Relaxed structures from a DFT study of Be on B's site at the intrinsic stacking fault on (111) in BN (F-43m)

They can include metastable forms and reference structures, such as a clean host or a free molecule. Learned potentials proposed many of the starting structures, and made any amorphous part.

A guest at one site (B131BeN132, charge -1), relaxed in r2SCAN:
264
Lattice="7.6573 -4.4209 0 0 8.8419 0 0 0 22.9619" pbc="T T T"
N 3.829 -2.211 1.543
N 6.381 -2.211 1.543
N 0.001 0 1.542
N 2.553 0 1.544
N 5.104 0 1.542
N 1.277 2.21 1.544
N 3.829 2.21 1.544
N 6.382 2.21 1.543
N 0 4.421 1.543
N 2.553 4.42 1.542
N 5.105 4.421 1.543
N 1.277 6.631 1.543
B 5.105 -2.948 2.07
B 1.277 -0.737 2.07
B 3.829 -0.737 2.07
B 6.38 -0.736 2.069
B 0.001 1.474 2.07
B 2.553 1.473 2.072
B 5.105 1.474 2.07
B 1.277 3.683 2.07
B 3.829 3.683 2.07
B 6.383 3.685 2.069
B 0 5.894 2.07
B 2.553 5.893 2.069
N 5.105 -2.948 3.624
N 1.277 -0.738 3.623
N 3.828 -0.738 3.623
N 6.378 -0.735 3.621
N 0 1.474 3.623
N 2.553 1.473 3.627
N 5.105 1.474 3.623
N 1.276 3.683 3.623
N 3.83 3.683 3.623
N 6.385 3.686 3.621
N 0 5.894 3.624
N 2.553 5.891 3.621
B 7.653 -1.471 4.149
B 5.11 2.95 4.149
B 2.553 7.363 4.149
B 6.383 -3.683 4.151
B 5.103 -1.473 4.151
B 1.277 0.737 4.158
B 3.828 0.737 4.158
B 6.379 0.738 4.151
B 2.553 2.946 4.158
B 1.276 5.155 4.151
B 3.829 5.155 4.151
B 0.003 7.369 4.151
N 6.384 -3.681 5.704
N 5.101 -1.474 5.704
N 7.646 -1.467 5.693
N 1.276 0.736 5.708
N 3.83 0.736 5.708
N 6.379 0.74 5.704
N 2.553 2.948 5.708
N 5.117 2.954 5.693
N 1.275 5.154 5.704
N 3.831 5.154 5.704
N 0.004 7.368 5.704
N 2.553 7.355 5.693
B 6.377 -2.206 6.23
B 0.006 0.003 6.234
B 2.553 -0.015 6.245
B 5.099 0.003 6.234
B 7.652 0.001 6.23
B 1.264 2.217 6.245
B 3.841 2.217 6.245
B 6.385 2.215 6.23
B 2.553 4.414 6.234
B 5.111 4.422 6.23
B 1.279 6.625 6.23
B 3.827 6.625 6.23
N 6.365 -2.205 7.79
N 2.553 -0.081 7.763
N 0.005 0.003 7.789
N 5.1 0.003 7.789
N 7.645 0.011 7.79
N 6.398 2.216 7.79
N 1.207 2.25 7.763
N 3.899 2.25 7.763
N 2.553 4.415 7.789
N 5.118 4.432 7.79
N 1.273 6.614 7.79
N 3.832 6.614 7.79
B 5.105 -2.948 8.306
B 1.294 -0.743 8.3
B 3.812 -0.743 8.3
B 6.372 -0.732 8.307
B 0.004 1.491 8.3
Be 2.553 1.473 8.312
B 5.102 1.491 8.3
B 1.263 3.672 8.3
B 3.843 3.672 8.3
B 6.391 3.689 8.307
B 0 5.894 8.306
B 2.553 5.883 8.307
N 5.105 -2.948 9.878
N 1.28 -0.738 9.879
N 3.826 -0.738 9.879
N 6.378 -0.735 9.877
N 0.001 1.477 9.879
N 5.104 1.477 9.879
N 1.274 3.682 9.879
N 3.832 3.682 9.879
N 6.385 3.686 9.877
N 0 5.894 9.878
N 2.553 5.89 9.877
N 2.553 1.473 9.963
B 6.386 -3.681 10.395
B 2.553 -1.472 10.396
B 5.1 -1.471 10.395
B 1.292 0.746 10.407
B 3.813 0.745 10.407
B 6.377 0.74 10.395
B 0.001 2.946 10.396
B 2.553 2.929 10.407
B 5.104 2.946 10.396
B 1.276 5.152 10.395
B 3.829 5.152 10.395
B 0.005 7.37 10.395
N 6.381 -3.685 11.983
N 2.553 -1.473 11.985
N 5.106 -1.474 11.983
N 1.27 0.733 12
N 3.836 0.733 12
N 6.382 0.736 11.983
N 0.001 2.947 11.985
N 5.105 2.947 11.985
N 2.553 2.955 12
N 1.276 5.158 11.983
N 3.829 5.158 11.983
N 0 7.368 11.983
B 5.105 -2.948 12.503
B 1.275 -0.736 12.509
B 3.831 -0.736 12.509
B 6.382 -0.738 12.504
B 0 1.472 12.509
B 2.553 1.473 12.512
B 5.105 1.472 12.509
B 1.278 3.685 12.509
B 3.827 3.685 12.509
B 6.38 3.683 12.504
B 0 5.894 12.503
B 2.553 5.896 12.504
N 5.105 -2.948 14.089
N 7.656 -2.947 14.093
N 3.829 -0.739 14.093
N 6.381 -0.737 14.089
N 2.553 1.473 14.096
N 5.107 1.474 14.093
N 1.275 3.685 14.093
N 3.83 3.685 14.093
N 6.382 3.684 14.089
N 0 5.894 14.089
N 2.553 5.894 14.089
N 1.276 8.103 14.093
B 6.381 -3.684 14.608
B 5.105 -1.474 14.608
B 1.276 0.736 14.61
B 3.829 0.736 14.61
B 6.382 0.737 14.608
B -0.001 2.948 14.609
B 2.553 2.947 14.61
B 5.106 2.948 14.609
B 1.276 5.157 14.608
B 3.829 5.157 14.608
B 0 7.368 14.608
B 2.553 7.367 14.609
N 6.381 -3.685 16.177
N 2.553 -1.474 16.177
N 5.106 -1.474 16.177
N 1.276 0.736 16.178
N 3.829 0.736 16.178
N 6.382 0.736 16.177
N 0 2.947 16.177
N 2.553 2.948 16.178
N 5.106 2.947 16.177
N 1.276 5.158 16.177
N 3.829 5.158 16.177
N 0 7.368 16.177
B 3.829 -2.211 16.694
B 6.381 -2.211 16.694
B 0 0 16.694
B 2.553 0 16.694
B 5.105 0 16.694
B 1.276 2.21 16.694
B 3.829 2.21 16.694
B 6.381 2.21 16.694
B 0 4.421 16.694
B 2.553 4.421 16.694
B 5.105 4.421 16.694
B 1.276 6.631 16.694
N 3.829 -2.211 18.26
N 6.381 -2.211 18.26
N 0 0 18.26
N 2.553 0 18.261
N 5.105 0 18.26
N 1.276 2.21 18.261
N 3.829 2.21 18.261
N 6.381 2.21 18.26
N 0 4.421 18.26
N 2.553 4.421 18.26
N 5.105 4.421 18.26
N 1.276 6.631 18.26
B 5.105 -2.948 18.78
B 1.276 -0.737 18.78
B 3.829 -0.737 18.78
B 6.381 -0.737 18.78
B 0 1.473 18.78
B 2.553 1.473 18.78
B 5.105 1.473 18.78
B 1.277 3.684 18.78
B 3.829 3.684 18.78
B 6.381 3.684 18.78
B 0 5.894 18.78
B 2.553 5.894 18.78
N 5.105 -2.948 20.343
N 1.276 -0.737 20.343
N 3.829 -0.737 20.343
N 6.381 -0.737 20.343
N 0 1.473 20.343
N 2.553 1.473 20.343
N 5.105 1.473 20.343
N 1.277 3.684 20.343
N 3.829 3.684 20.343
N 6.381 3.684 20.343
N 0 5.894 20.343
N 2.553 5.894 20.343
B 6.381 -3.684 20.864
B 2.553 -1.474 20.865
B 5.105 -1.474 20.864
B 1.277 0.737 20.864
B 3.829 0.737 20.864
B 6.381 0.737 20.864
B 0 2.947 20.865
B 2.553 2.947 20.864
B 5.105 2.947 20.865
B 1.276 5.158 20.864
B 3.829 5.158 20.864
B 0 7.368 20.864
N 6.381 -3.684 22.424
N 2.553 -1.474 22.424
N 5.105 -1.474 22.424
N 1.277 0.737 22.424
N 3.829 0.737 22.424
N 6.381 0.737 22.424
N 0 2.947 22.424
N 2.553 2.947 22.424
N 5.105 2.947 22.424
N 1.276 5.157 22.424
N 3.829 5.157 22.424
N 0 7.368 22.424
B 3.829 -2.211 22.948
B 6.381 -2.211 22.948
B 0.001 0 22.948
B 2.553 0 22.949
B 5.105 0 22.948
B 1.277 2.21 22.949
B 3.829 2.21 22.949
B 6.381 2.21 22.948
B 0 4.421 22.948
B 2.553 4.42 22.948
B 5.105 4.421 22.948
B 1.276 6.631 22.948

A guest at one site (B131BeN132, charge -1), relaxed in r2SCAN:
264
Lattice="7.6573 -4.4209 0 0 8.8419 0 0 0 22.9619" pbc="T T T"
N 6.365 -2.206 1.537
N 2.553 -0.081 1.511
N 0.005 0.003 1.536
N 5.1 0.003 1.536
N 7.645 0.011 1.537
N 6.398 2.215 1.537
N 1.207 2.25 1.511
N 3.898 2.25 1.511
N 2.553 4.415 1.536
N 5.118 4.432 1.537
N 1.273 6.614 1.537
N 3.832 6.614 1.537
B 1.294 -0.743 2.047
B 3.812 -0.743 2.047
B 0.004 1.491 2.047
B 5.102 1.491 2.047
B 1.263 3.672 2.047
B 3.843 3.672 2.047
B 5.105 -2.948 2.054
B 6.372 -0.732 2.055
Be 2.553 1.473 2.061
B 6.391 3.689 2.055
B 0 5.894 2.054
B 2.553 5.883 2.055
N 5.105 -2.948 3.626
N 1.28 -0.738 3.627
N 3.826 -0.738 3.627
N 6.378 -0.735 3.625
N 0.001 1.477 3.627
N 5.104 1.477 3.627
N 1.274 3.681 3.627
N 3.831 3.681 3.627
N 6.385 3.686 3.625
N 0 5.894 3.626
N 2.553 5.89 3.625
N 2.553 1.473 3.714
B 6.386 -3.682 4.139
B 2.553 -1.473 4.139
B 5.1 -1.471 4.139
B 6.376 0.739 4.139
B 0.001 2.946 4.139
B 5.104 2.946 4.139
B 1.276 5.152 4.139
B 3.829 5.152 4.139
B 0.005 7.37 4.139
B 1.292 0.745 4.151
B 3.814 0.745 4.151
B 2.553 2.929 4.151
N 6.381 -3.685 5.715
N 5.105 -1.474 5.715
N 1.269 0.732 5.732
N 3.836 0.732 5.732
N 6.381 0.736 5.715
N 0 2.947 5.716
N 5.106 2.947 5.716
N 2.553 2.956 5.732
N 1.276 5.157 5.715
N 3.829 5.157 5.715
N 0 7.368 5.715
N 2.553 7.367 5.716
B 3.829 -2.211 6.228
B 6.381 -2.211 6.228
B 0 0 6.234
B 2.553 0 6.234
B 5.105 0 6.234
B 1.277 2.21 6.234
B 3.828 2.21 6.234
B 6.381 2.21 6.228
B 0 4.42 6.228
B 2.553 4.421 6.234
B 5.105 4.42 6.228
B 1.277 6.631 6.228
N 3.829 -2.211 7.802
N 6.381 -2.211 7.802
N 2.553 -0.002 7.807
N 5.108 -0.002 7.806
N 1.275 2.211 7.807
N 3.83 2.211 7.807
N 6.381 2.21 7.802
N 0.001 4.421 7.802
N 2.553 4.423 7.806
N 5.105 4.421 7.802
N 7.655 4.419 7.806
N 1.276 6.631 7.802
B 5.105 -2.948 8.316
B 3.829 -0.738 8.319
B 6.382 -0.738 8.318
B 0 1.473 8.319
B 2.553 1.473 8.319
B 5.106 1.473 8.319
B 1.277 3.684 8.319
B 3.829 3.684 8.319
B 6.381 3.683 8.318
B 0 5.894 8.316
B 2.553 5.895 8.318
B 1.276 8.104 8.319
N 5.105 -2.948 9.887
N 1.276 -0.738 9.888
N 3.829 -0.738 9.888
N 6.382 -0.738 9.887
N 0 1.473 9.888
N 2.553 1.473 9.888
N 5.106 1.473 9.888
N 1.276 3.684 9.888
N 3.829 3.684 9.888
N 6.381 3.683 9.887
N 0 5.894 9.887
N 2.553 5.895 9.887
B 6.381 -3.685 10.408
B 2.553 -1.474 10.409
B 5.105 -1.474 10.408
B 1.276 0.736 10.409
B 3.829 0.736 10.409
B 6.382 0.736 10.408
B 0 2.947 10.409
B 2.553 2.947 10.409
B 5.105 2.947 10.409
B 1.276 5.158 10.408
B 3.829 5.158 10.408
B 0 7.368 10.408
N 6.381 -3.685 11.987
N 2.553 -1.474 11.987
N 5.105 -1.474 11.987
N 1.276 0.736 11.987
N 3.829 0.736 11.987
N 6.381 0.736 11.987
N 0 2.947 11.987
N 2.553 2.947 11.987
N 5.105 2.947 11.987
N 1.276 5.158 11.987
N 3.829 5.158 11.987
N 0 7.368 11.987
B 5.105 -2.948 12.514
B 1.276 -0.737 12.514
B 3.829 -0.737 12.514
B 6.381 -0.737 12.514
B 0 1.473 12.514
B 2.553 1.473 12.514
B 5.105 1.473 12.514
B 1.276 3.684 12.514
B 3.829 3.684 12.514
B 6.381 3.684 12.514
B 0 5.894 12.514
B 2.553 5.894 12.514
N 5.105 -2.948 14.088
N 1.276 -0.737 14.088
N 3.829 -0.737 14.088
N 6.381 -0.737 14.088
N 0 1.473 14.088
N 2.553 1.473 14.088
N 5.105 1.473 14.088
N 1.276 3.684 14.088
N 3.829 3.684 14.088
N 6.381 3.684 14.088
N 0 5.894 14.088
N 2.553 5.894 14.088
B 6.381 -3.685 14.613
B 2.553 -1.474 14.613
B 5.105 -1.474 14.613
B 1.277 0.736 14.613
B 3.829 0.736 14.613
B 6.381 0.736 14.613
B 0 2.947 14.613
B 2.553 2.947 14.613
B 5.105 2.947 14.613
B 1.276 5.157 14.613
B 3.829 5.157 14.613
B 0 7.368 14.613
N 6.381 -3.685 16.171
N 2.553 -1.474 16.172
N 5.105 -1.474 16.171
N 1.277 0.737 16.171
N 3.829 0.737 16.171
N 6.381 0.736 16.171
N 0 2.947 16.172
N 2.553 2.947 16.171
N 5.105 2.947 16.172
N 1.276 5.157 16.171
N 3.829 5.157 16.171
N 0 7.368 16.171
B 3.829 -2.211 16.696
B 6.381 -2.211 16.696
B 0.001 0 16.696
B 2.553 0 16.696
B 5.105 0 16.696
B 1.277 2.21 16.696
B 3.829 2.21 16.696
B 6.381 2.21 16.696
B 0 4.421 16.696
B 2.553 4.42 16.696
B 5.105 4.421 16.696
B 1.276 6.631 16.696
N 3.829 -2.211 18.252
N 6.381 -2.211 18.252
N 0.001 0 18.252
N 2.553 0 18.253
N 5.104 0 18.252
N 1.277 2.21 18.253
N 3.829 2.21 18.253
N 6.381 2.21 18.252
N 0 4.421 18.252
N 2.553 4.42 18.252
N 5.105 4.421 18.252
N 1.277 6.631 18.252
B 5.105 -2.948 18.779
B 1.277 -0.737 18.78
B 3.829 -0.737 18.78
B 6.38 -0.736 18.778
B 0.001 1.473 18.78
B 2.553 1.473 18.782
B 5.105 1.473 18.78
B 1.277 3.683 18.78
B 3.829 3.683 18.78
B 6.383 3.685 18.778
B 0 5.894 18.779
B 2.553 5.892 18.778
N 5.105 -2.948 20.333
N 1.277 -0.738 20.333
N 3.828 -0.738 20.333
N 6.378 -0.735 20.33
N 0 1.474 20.333
N 2.553 1.473 20.336
N 5.105 1.474 20.333
N 1.276 3.683 20.333
N 3.83 3.683 20.333
N 6.385 3.686 20.33
N 0 5.894 20.333
N 2.553 5.89 20.33
B 6.383 -3.683 20.861
B 5.103 -1.473 20.861
B 7.653 -1.471 20.859
B 1.277 0.737 20.868
B 3.828 0.737 20.868
B 6.379 0.738 20.861
B 2.553 2.946 20.868
B 5.11 2.949 20.859
B 1.276 5.155 20.861
B 3.829 5.155 20.861
B 0.003 7.369 20.861
B 2.553 7.363 20.859
N 6.384 -3.681 22.414
N 5.101 -1.474 22.414
N 7.646 -1.467 22.402
N 1.276 0.736 22.418
N 3.83 0.736 22.418
N 6.379 0.74 22.414
N 2.553 2.948 22.418
N 5.117 2.953 22.402
N 1.275 5.154 22.414
N 3.831 5.154 22.414
N 0.004 7.368 22.414
N 2.553 7.355 22.402
B 6.377 -2.206 22.94
B 0.006 0.003 22.943
B 5.099 0.003 22.943
B 7.652 0.001 22.94
B 6.385 2.215 22.94
B 2.553 4.414 22.943
B 5.111 4.422 22.94
B 1.279 6.625 22.94
B 3.827 6.625 22.94
B 2.553 -0.015 22.955
B 1.264 2.217 22.955
B 3.841 2.217 22.955

A guest at one site (B131BeN132, charge -1), relaxed in r2SCAN:
264
Lattice="7.6573 -4.4209 0 0 8.8419 0 0 0 22.9619" pbc="T T T"
N 3.825 -2.208 1.541
N 6.379 -2.213 1.543
N 2.552 0.003 1.543
N 5.105 0 1.542
N 1.279 2.208 1.543
N 3.833 2.213 1.541
N 6.385 2.209 1.543
N 0.001 4.417 1.541
N 2.553 4.421 1.542
N 5.106 4.424 1.543
N 1.274 6.63 1.543
N 0.001 0 1.63
B 5.107 -2.948 2.055
B 1.262 -0.728 2.067
B 3.824 -0.734 2.055
B 6.381 -0.742 2.055
B 0.001 1.456 2.067
B 2.552 1.473 2.055
B 5.11 1.476 2.055
B 1.277 3.678 2.055
B 3.834 3.687 2.055
B 6.397 3.693 2.067
B 0.001 5.896 2.055
B 2.548 5.897 2.055
N 5.105 -2.947 3.632
N 1.284 -0.741 3.648
N 3.829 -0.737 3.631
N 6.382 -0.737 3.631
N 0.001 1.482 3.648
N 2.554 1.474 3.632
N 5.105 1.474 3.631
N 1.277 3.684 3.631
N 3.829 3.684 3.631
N 6.374 3.68 3.648
N 0.001 5.894 3.632
N 2.553 5.895 3.631
B 6.382 -3.684 4.15
B 2.553 -1.474 4.15
B 5.105 -1.474 4.144
B 1.276 0.737 4.15
B 3.829 0.737 4.144
B 6.382 0.737 4.144
B 0.001 2.947 4.15
B 2.553 2.947 4.144
B 5.105 2.947 4.15
B 1.277 5.158 4.144
B 3.829 5.158 4.144
B 0.001 7.369 4.15
N 6.381 -3.683 5.722
N 2.555 -1.475 5.722
N 5.106 -1.473 5.718
N 1.278 0.737 5.722
N 3.829 0.737 5.718
N 6.381 0.737 5.718
N 2.553 2.947 5.718
N 5.103 2.946 5.722
N 0.001 2.95 5.722
N 1.277 5.158 5.718
N 3.829 5.158 5.718
N 0.001 7.367 5.722
B 3.83 -2.211 6.234
B 6.382 -2.21 6.235
B 0.001 0 6.235
B 2.554 0 6.235
B 5.105 0 6.232
B 1.277 2.211 6.235
B 3.828 2.21 6.234
B 6.381 2.21 6.235
B 0.001 4.422 6.234
B 2.553 4.421 6.232
B 5.105 4.421 6.235
B 1.277 6.631 6.235
N 3.83 -2.211 7.804
N 6.382 -2.21 7.804
N 0.001 0 7.805
N 2.553 0 7.804
N 5.105 0 7.803
N 1.277 2.211 7.804
N 3.828 2.21 7.804
N 6.381 2.21 7.804
N 0.001 4.422 7.804
N 2.553 4.421 7.803
N 5.105 4.421 7.804
N 1.277 6.631 7.804
B 5.106 -2.947 8.321
B 1.277 -0.737 8.321
B 3.829 -0.737 8.32
B 6.382 -0.736 8.32
B 0.001 1.474 8.321
B 2.553 1.474 8.321
B 5.105 1.474 8.32
B 1.277 3.685 8.32
B 3.829 3.684 8.32
B 6.381 3.684 8.321
B 0.001 5.895 8.321
B 2.553 5.894 8.32
N 5.106 -2.947 9.887
N 1.277 -0.737 9.886
N 3.829 -0.737 9.886
N 6.382 -0.737 9.886
N 0.001 1.474 9.886
N 2.553 1.474 9.887
N 5.105 1.474 9.886
N 1.277 3.684 9.886
N 3.829 3.684 9.886
N 6.382 3.684 9.886
N 0.001 5.895 9.887
N 2.553 5.895 9.886
B 6.382 -3.684 10.41
B 2.553 -1.474 10.41
B 5.105 -1.474 10.41
B 1.277 0.737 10.41
B 3.829 0.737 10.41
B 6.382 0.737 10.41
B 0.001 2.948 10.41
B 2.553 2.947 10.41
B 5.105 2.947 10.41
B 1.277 5.158 10.41
B 3.829 5.158 10.41
B 0.001 7.368 10.41
N 6.382 -3.684 11.985
N 2.553 -1.474 11.985
N 5.105 -1.474 11.985
N 1.277 0.737 11.985
N 3.829 0.737 11.985
N 6.382 0.737 11.985
N 0.001 2.947 11.985
N 2.553 2.947 11.985
N 5.105 2.947 11.985
N 1.277 5.158 11.985
N 3.829 5.158 11.985
N 0.001 7.368 11.985
B 5.105 -2.947 12.515
B 1.277 -0.737 12.515
B 3.829 -0.737 12.515
B 6.382 -0.737 12.515
B 0.001 1.474 12.515
B 2.553 1.474 12.515
B 5.105 1.474 12.515
B 1.277 3.684 12.515
B 3.829 3.684 12.515
B 6.382 3.684 12.515
B 0.001 5.895 12.515
B 2.553 5.895 12.515
N 5.105 -2.947 14.086
N 1.277 -0.737 14.085
N 3.829 -0.737 14.085
N 6.382 -0.737 14.085
N 0.001 1.474 14.085
N 2.553 1.474 14.086
N 5.105 1.474 14.085
N 1.277 3.684 14.085
N 3.829 3.684 14.085
N 6.382 3.684 14.085
N 0.001 5.895 14.086
N 2.553 5.895 14.085
B 6.382 -3.684 14.613
B 2.553 -1.473 14.613
B 5.105 -1.474 14.613
B 1.277 0.737 14.613
B 3.829 0.737 14.613
B 6.382 0.737 14.613
B 0.001 2.947 14.613
B 2.553 2.947 14.613
B 5.106 2.948 14.613
B 1.277 5.158 14.613
B 3.829 5.158 14.613
B 0.001 7.369 14.613
N 6.382 -3.684 16.169
N 2.552 -1.473 16.167
N 5.105 -1.474 16.168
N 1.277 0.737 16.169
N 3.829 0.737 16.168
N 6.382 0.737 16.168
N 0.001 2.946 16.167
N 2.553 2.947 16.168
N 5.106 2.948 16.167
N 1.277 5.158 16.168
N 3.829 5.158 16.168
N 0.001 7.369 16.169
B 3.828 -2.21 16.694
B 6.382 -2.211 16.696
B 0.001 0 16.698
B 2.552 0 16.696
B 5.105 0 16.695
B 1.277 2.21 16.696
B 3.831 2.211 16.694
B 6.382 2.211 16.696
B 0.001 4.419 16.694
B 2.553 4.421 16.695
B 5.106 4.421 16.696
B 1.276 6.632 16.696
N 3.826 -2.209 18.246
N 6.381 -2.211 18.249
N 2.553 0.001 18.249
N 5.105 0 18.249
N 1.277 2.21 18.249
N 3.832 2.212 18.246
N 6.382 2.21 18.249
N 0.001 4.417 18.246
N 2.553 4.421 18.249
N 5.105 4.422 18.249
N 1.276 6.631 18.249
N 0.001 0 18.252
B 5.101 -2.945 18.775
B 1.276 -0.736 18.783
B 3.827 -0.735 18.776
B 6.381 -0.739 18.776
B 0.001 1.473 18.783
B 2.557 1.476 18.775
B 5.108 1.475 18.776
B 1.277 3.682 18.776
B 3.831 3.686 18.776
B 6.383 3.685 18.783
B 0.001 5.889 18.775
B 2.551 5.896 18.776
N 5.094 -2.941 20.318
N 1.278 -0.737 20.334
N 3.827 -0.733 20.33
N 6.38 -0.74 20.33
N 0.001 1.475 20.334
N 2.564 1.48 20.318
N 5.109 1.474 20.33
N 1.279 3.681 20.33
N 3.831 3.688 20.33
N 6.381 3.684 20.334
N 0.001 5.881 20.318
N 2.549 5.895 20.33
B 6.369 -3.677 20.871
B 2.547 -1.47 20.859
B 5.099 -1.473 20.856
B 1.289 0.744 20.871
B 3.833 0.742 20.856
B 6.384 0.731 20.856
B 0.001 2.94 20.859
B 2.559 2.948 20.856
B 5.111 2.951 20.859
B 1.275 5.152 20.856
B 3.825 5.163 20.856
B 0.001 7.354 20.871
N 6.312 -3.644 22.388
N 2.548 -1.471 22.414
N 5.093 -1.462 22.415
N 3.846 0.742 22.415
N 6.378 0.72 22.415
N 1.346 0.777 22.388
N 0.001 2.941 22.414
N 2.566 2.959 22.415
N 5.111 2.95 22.414
N 1.28 5.141 22.415
N 3.813 5.163 22.415
N 0.001 7.288 22.388
B 3.82 -2.205 22.932
B 6.368 -2.222 22.925
Be 0.001 0 22.939
B 2.549 0.018 22.925
B 5.105 0 22.932
B 1.29 2.199 22.925
B 3.839 2.216 22.932
B 6.399 2.205 22.925
B 0.001 4.41 22.932
B 2.553 4.421 22.932
B 5.109 4.439 22.925
B 1.259 6.626 22.925
